Relaxed surfaces of VSe2 (P-3m1)

Miller indices refer to the conventional cell with roughly a = 3.3 Å, c = 6.2 Å. A slab's termination, or an adsorbate's site, needn't be the most stable one. Unless it was free, the lattice is the bulk crystal's, which may come from another functional.

A (0001) slab (6 Se and 3 V atoms, net moment 3.2 μB), relaxed in r2SCAN+D4:
9
Lattice="3.4095 0 0 -1.7047 2.9527 0 0 0 29.9829" pbc="T T F"
Se 1.705 0.984 7.278
V 0 0 8.815
Se 0 1.968 10.344
Se 1.705 0.984 13.461
V 0 0 14.991
Se 0 1.968 16.522
Se 1.705 0.984 19.639
V 0 0 21.168
Se 0 1.968 22.705
